Relaxed surfaces of Sc5GeTe5 (C2/m)

Miller indices refer to the conventional cell with roughly a = 13.0 Å, b = 5.8 Å, c = 8.2 Å, beta = 108.7°. A slab's termination, or an adsorbate's site, needn't be the most stable one. Unless it was free, the lattice is the bulk crystal's, which may come from another functional.

A (010) slab with Te2 beyond the crystal's formula (Ge8Sc40Te42), relaxed in r2SCAN+rVV10:
90
Lattice="12.8859 0 0 5.053 15.4731 0 0 0 29.3646" pbc="T T F"
Te 11.92 0.268 8.258
Te 1.274 3.853 9.828
Te 3.82 11.6 9.823
Te 8.904 14.175 10.144
Te 5.088 2.699 10.179
Te 10.375 5.046 10.197
Te 6.339 6.46 10.158
Te 11.616 9.015 10.152
Te 7.627 10.34 10.174
Te 12.906 12.795 10.168
Te 8.912 1.305 10.295
Sc 11.635 2.373 10.338
Sc 15.525 14.289 10.367
Sc 2.553 1.287 10.545
Sc 3.71 5.308 10.53
Sc 13.02 6.496 10.529
Ge 2.529 7.736 10.457
Sc 4.927 8.966 10.528
Sc 14.239 10.171 10.529
Sc 6.336 12.914 10.525
Sc 10.253 11.594 10.624
Ge 5.214 15.427 10.577
Sc 7.714 3.903 10.659
Sc 5.281 2.623 13.124
Sc 10.121 5.121 13.148
Sc 6.474 6.341 13.119
Te 8.975 7.73 13.107
Sc 11.463 9.146 13.112
Sc 7.827 10.344 13.119
Sc 12.643 12.863 13.105
Sc 9.019 14.046 13.111
Te 6.429 0.002 13.155
Sc 8.923 1.422 13.182
Te 11.629 2.628 13.235
Te 15.303 14.186 13.238
Sc 12.831 0.005 13.309
Te 2.607 1.281 13.308
Ge 7.701 3.883 13.293
Te 3.783 5.117 13.331
Te 12.795 6.44 13.309
Sc 15.413 7.743 13.299
Te 5.144 9.039 13.308
Te 14.161 10.371 13.328
Ge 10.24 11.597 13.266
Te 6.3 12.845 13.317
Te 6.459 6.496 16.048
Te 11.484 8.97 16.036
Te 8.977 14.225 16.033
Te 8.963 1.24 16.129
Te 5.099 2.587 16.056
Sc 7.761 3.864 16.056
Te 10.342 5.156 16.126
Ge 15.405 7.744 16.099
Te 7.615 10.303 16.057
Sc 10.232 11.598 16.065
Te 12.85 12.902 16.056
Ge 5.058 15.458 16.071
Sc 2.425 1.246 16.241
Sc 11.669 2.446 16.182
Te 1.277 3.866 16.209
Sc 4.932 8.997 16.246
Sc 6.285 13 16.245
Sc 15.524 14.221 16.216
Sc 3.741 5.296 16.254
Sc 13.002 6.478 16.259
Sc 14.182 10.196 16.253
Te 16.67 11.611 16.258
Sc 15.392 7.748 18.74
Sc 5.045 15.439 18.705
Sc 5.153 2.581 18.82
Ge 7.545 3.914 18.787
Sc 6.423 6.427 18.839
Sc 11.406 9.17 18.836
Sc 7.832 10.376 18.837
Sc 12.625 12.845 18.836
Sc 9.05 14.033 18.835
Ge 10.23 11.605 18.907
Sc 8.957 1.495 19.026
Sc 10.12 5.052 18.997
Te 11.68 2.564 19.069
Te 2.618 1.169 19.186
Te 3.855 5.167 19.22
Te 12.739 6.546 19.196
Te 5.133 9.001 19.19
Te 14.029 10.326 19.212
Te 6.42 12.881 19.207
Te 15.27 14.295 19.168
Te 6.433 0.015 19.537
Te 8.94 7.741 19.541
Te 8.672 3.6 21.107

A (010) slab with Te2 beyond the crystal's formula (Ge4Sc20Te22), relaxed in r2SCAN+rVV10:
46
Lattice="8.1386 0 0 -4.0002 12.2493 0 0 0 29.3646" pbc="T T F"
Te 4.186 11.272 8.256
Te 4.078 0.046 9.809
Te 0.036 4.054 10.142
Te 4.048 4.063 10.169
Te 0.12 8.317 10.18
Te 4.134 8.092 10.29
Sc 2.269 10.343 10.337
Sc -2.117 10.339 10.366
Sc 2.031 1.998 10.527
Sc 6.127 2.024 10.547
Ge -0.006 0.167 10.586
Sc 2.04 6.143 10.653
Sc 0.114 4.202 13.116
Sc 4.011 4.215 13.132
Sc 0.125 8.03 13.144
Te -1.994 6.12 13.176
Sc 4.018 8.052 13.182
Te -1.957 10.146 13.242
Te 2.024 10.239 13.235
Te 2.101 2.005 13.322
Te 6.106 2.084 13.312
Ge 2.063 6.126 13.286
Sc 4.144 12.196 13.314
Te -0.031 4.119 16.043
Te 4.102 4.041 16.053
Sc 2.063 6.178 16.05
Te 4.184 8.135 16.13
Te 0.026 8.228 16.122
Ge -3.994 12.247 16.078
Te 4.064 0.005 16.189
Sc 1.955 1.923 16.249
Sc 6.196 1.91 16.233
Sc -2.056 10.344 16.22
Sc 2.189 10.322 16.183
Sc -3.971 12.231 18.712
Sc 0.038 4.127 18.838
Sc 4.081 4.101 18.818
Ge 2.075 5.958 18.778
Sc 0.186 8.035 18.998
Sc 3.938 8.031 19.028
Te 2.074 10.282 19.075
Te 2.033 2.071 19.222
Te 6.16 2.061 19.195
Te -2.051 10.057 19.185
Te 6.13 6.079 19.555
Te 2.021 7.102 21.109

A (010) slab with GeSc3Te5 beyond the crystal's formula (Ge8Sc38Te40), relaxed in r2SCAN+rVV10:
86
Lattice="12.8859 0 0 5.053 15.4731 0 0 0 23.5788" pbc="T T F"
Te 6.443 0.004 6.845
Te 8.969 7.735 6.797
Te 3.999 5.106 7.221
Te 13.94 10.376 7.198
Te 2.658 1.184 7.313
Te 11.52 2.574 7.277
Te 12.654 6.525 7.307
Te 5.286 8.947 7.314
Te 6.42 12.898 7.258
Te 15.279 14.294 7.317
Sc 5.327 2.655 7.633
Ge 7.744 3.866 7.649
Sc 10.136 5.151 7.638
Sc 6.526 6.337 7.616
Sc 11.416 9.131 7.573
Sc 7.802 10.315 7.61
Ge 10.198 11.609 7.616
Sc 12.619 12.832 7.608
Sc 9.05 14.037 7.612
Sc 12.885 0.002 7.715
Sc 8.888 1.443 7.655
Sc 3.74 5.325 10.104
Sc 13.032 6.509 10.114
Sc 4.908 8.955 10.122
Sc 14.208 10.142 10.083
Sc 2.425 1.275 10.212
Sc 11.667 2.474 10.233
Te 1.266 3.872 10.222
Te 16.674 11.603 10.22
Sc 6.267 13.003 10.211
Sc 15.512 14.207 10.216
Ge 2.526 7.738 10.338
Ge 0.002 -0.001 10.36
Te 5.075 2.595 10.431
Sc 7.72 3.875 10.435
Te 10.346 5.153 10.443
Te 11.489 8.985 10.414
Te 7.606 10.32 10.417
Sc 10.22 11.603 10.37
Te 12.855 12.879 10.407
Te 8.965 14.233 10.436
Te 8.989 1.24 10.482
Te 6.438 6.493 10.46
Te 3.795 5.112 13.119
Te 12.773 6.451 13.135
Sc 15.399 7.73 13.144
Te 5.158 9.009 13.147
Te 14.13 10.365 13.096
Te 6.321 12.845 13.143
Sc 0.012 0.002 13.209
Te 2.627 1.285 13.161
Te 11.63 2.619 13.164
Ge 7.707 3.867 13.24
Ge 10.231 11.605 13.219
Te 15.317 14.199 13.172
Sc 11.451 9.131 13.346
Te 6.445 0.002 13.358
Te 8.967 7.733 13.356
Sc 7.808 10.329 13.367
Sc 12.659 12.871 13.363
Sc 9.018 14.075 13.368
Sc 8.91 1.463 13.496
Sc 5.325 2.65 13.457
Sc 10.086 5.096 13.465
Sc 6.493 6.28 13.474
Sc 12.983 6.454 15.941
Ge 15.374 7.739 15.93
Sc 4.905 8.95 15.945
Sc 14.231 10.162 15.924
Sc 10.234 11.603 15.864
Sc 2.431 1.29 15.969
Sc 11.702 2.474 16.006
Sc 3.707 5.268 15.963
Sc 6.235 13.041 15.967
Sc 15.553 14.246 15.971
Ge 5.088 15.469 15.962
Te 4.947 2.658 16.265
Te 10.465 5.08 16.271
Te 11.599 9.031 16.302
Te 7.575 10.421 16.266
Te 12.893 12.784 16.262
Te 8.865 14.18 16.321
Te 9.179 1.229 16.381
Te 6.234 6.499 16.358
Te 3.789 11.601 16.734
Te 1.264 3.87 16.781

A (010) slab with GeSc3Te7 beyond the crystal's formula (Ge8Sc38Te42), relaxed in r2SCAN+rVV10:
88
Lattice="12.8859 0 0 5.053 15.4731 0 0 0 29.3646" pbc="T T F"
Te 12.016 0.227 8.286
Te 3.816 11.582 9.706
Te 1.276 3.863 9.757
Te 11.714 8.965 10.118
Te 8.783 14.241 10.072
Te 5.081 2.709 10.214
Te 10.378 5.042 10.218
Te 6.341 6.447 10.186
Te 7.523 10.325 10.205
Te 13.008 12.815 10.181
Te 8.928 1.308 10.28
Sc 11.643 2.376 10.34
Sc 6.314 12.885 10.441
Sc 15.508 14.228 10.364
Sc 2.522 1.288 10.509
Sc 13.035 6.509 10.537
Ge 2.565 7.732 10.549
Sc 4.953 9.007 10.537
Sc 14.238 10.204 10.505
Sc 7.727 3.897 10.641
Sc 3.703 5.316 10.556
Ge 5.155 15.438 10.654
Sc 11.454 9.185 13.001
Sc 7.868 10.365 13.026
Sc 12.62 12.832 12.996
Sc 9.044 14.002 12.975
Sc 5.282 2.605 13.127
Sc 10.14 5.132 13.147
Sc 6.488 6.348 13.144
Te 8.98 7.731 13.135
Sc 8.933 1.402 13.17
Te 11.629 2.627 13.249
Ge 10.239 11.601 13.226
Te 11.486 15.47 13.162
Sc 12.83 -0.001 13.302
Te 2.618 1.261 13.295
Ge 7.709 3.879 13.276
Te 12.784 6.462 13.335
Sc 2.536 7.745 13.335
Te 5.168 9.022 13.34
Te 14.145 10.364 13.348
Te 6.314 12.851 13.282
Te 15.303 14.186 13.254
Te 3.813 5.113 13.382
Te 11.5 8.977 16.017
Te 7.592 10.319 16.025
Sc 10.223 11.597 16.03
Te 12.861 12.879 16.029
Te 8.946 14.229 15.982
Te 8.963 1.242 16.116
Te 5.088 2.607 16.069
Sc 7.762 3.87 16.063
Te 10.342 5.156 16.111
Te 6.445 6.491 16.083
Ge 15.406 7.741 16.139
Ge 5.05 15.463 16.089
Sc 2.424 1.263 16.237
Sc 11.659 2.466 16.194
Te 1.273 3.871 16.202
Te 16.665 11.611 16.23
Sc 6.272 12.994 16.22
Sc 15.505 14.209 16.218
Sc 4.891 8.977 16.339
Sc 3.715 5.34 16.39
Sc 13.025 6.51 16.369
Sc 14.191 10.156 16.364
Ge 7.604 3.903 18.711
Sc 17.918 15.445 18.723
Sc 7.806 10.334 18.828
Ge 10.194 11.609 18.816
Sc 12.61 12.832 18.828
Sc 9.056 14.026 18.809
Sc 5.184 2.581 18.856
Sc 6.445 6.456 18.924
Sc 11.407 9.138 18.86
Sc 8.949 1.493 19.025
Sc 10.137 5.113 19.001
Te 11.664 2.56 19.085
Te 15.267 14.299 19.147
Te 2.625 1.159 19.15
Te 12.637 6.526 19.184
Te 5.237 9.016 19.16
Te 13.931 10.377 19.246
Te 6.418 12.895 19.178
Te 3.976 5.101 19.292
Te 6.43 0.005 19.608
Te 8.943 7.759 19.659
Te 8.576 3.641 21.078

A (010) slab with Te6 beyond the crystal's formula (Ge8Sc40Te46), relaxed in r2SCAN+rVV10:
94
Lattice="12.8859 0 0 5.053 15.4731 0 0 0 29.3646" pbc="T T F"
Te 3.928 7.279 8.171
Te 14.036 8.164 8.175
Te 11.939 0.249 8.253
Te 1.3 3.873 9.81
Te 3.796 11.576 9.801
Te 5.118 2.659 10.17
Te 10.375 5.028 10.197
Te 6.535 6.448 10.238
Te 7.632 10.364 10.206
Te 12.882 12.821 10.19
Te 8.883 14.19 10.171
Te 8.941 1.28 10.297
Sc 11.663 2.372 10.33
Te 11.432 9.03 10.26
Sc 3.826 5.278 10.395
Sc 12.946 6.496 10.42
Sc 5.006 8.952 10.413
Sc 14.137 10.184 10.389
Sc 15.545 14.27 10.361
Sc 2.543 1.315 10.544
Sc 6.298 12.921 10.504
Ge 2.53 7.731 10.639
Ge 5.219 15.437 10.582
Sc 7.74 3.849 10.682
Sc 10.23 11.644 10.655
Sc 5.286 2.619 13.128
Sc 6.479 6.321 13.146
Sc 12.643 12.874 13.139
Te 6.431 0.002 13.186
Sc 8.936 1.411 13.191
Te 11.634 2.63 13.231
Sc 10.124 5.116 13.163
Te 8.974 7.729 13.201
Sc 11.452 9.148 13.174
Sc 7.817 10.334 13.162
Sc 9.01 14.067 13.152
Te 15.305 14.178 13.236
Sc 12.831 0.008 13.304
Te 2.607 1.286 13.311
Ge 7.711 3.867 13.309
Te 3.784 5.113 13.267
Te 12.792 6.451 13.268
Sc 2.527 7.735 13.322
Te 5.144 9.022 13.258
Te 14.151 10.364 13.257
Ge 10.226 11.611 13.284
Te 6.302 12.845 13.302
Sc 10.232 11.607 16.043
Ge 12.881 0.001 16.055
Te 8.958 1.238 16.134
Te 5.099 2.583 16.054
Sc 7.761 3.861 16.061
Te 10.34 5.163 16.129
Te 6.457 6.496 16.062
Ge 2.533 7.731 16.08
Te 11.494 8.978 16.108
Te 7.615 10.32 16.106
Te 12.853 12.89 16.097
Te 8.975 14.228 16.097
Sc 2.421 1.249 16.237
Sc 11.656 2.457 16.174
Te 1.275 3.866 16.178
Sc 3.749 5.274 16.213
Sc 13.002 6.468 16.226
Sc 4.942 9.007 16.203
Sc 14.193 10.194 16.19
Te 16.671 11.613 16.164
Sc 6.28 13.021 16.218
Sc 15.521 14.225 16.202
Sc 12.852 0.019 18.683
Sc 2.529 7.697 18.709
Ge 10.229 11.611 18.726
Sc 5.164 2.553 18.82
Ge 7.54 3.904 18.782
Sc 6.461 6.421 18.86
Sc 12.699 12.845 18.945
Sc 8.929 1.497 19.035
Sc 10.1 5.071 19.003
Sc 11.508 9.158 18.976
Sc 7.753 10.39 18.951
Sc 8.933 14.063 18.97
Te 11.651 2.588 19.067
Te 14.213 10.312 19.105
Te 6.224 12.894 19.127
Te 2.588 1.21 19.195
Te 3.876 5.152 19.193
Te 12.763 6.521 19.175
Te 5.127 8.977 19.159
Te 15.27 14.314 19.168
Te 8.963 7.765 19.563
Te 11.459 15.469 19.554
Te 8.654 3.62 21.112
Te 11.609 11.178 21.19
Te 8.831 12.062 21.193
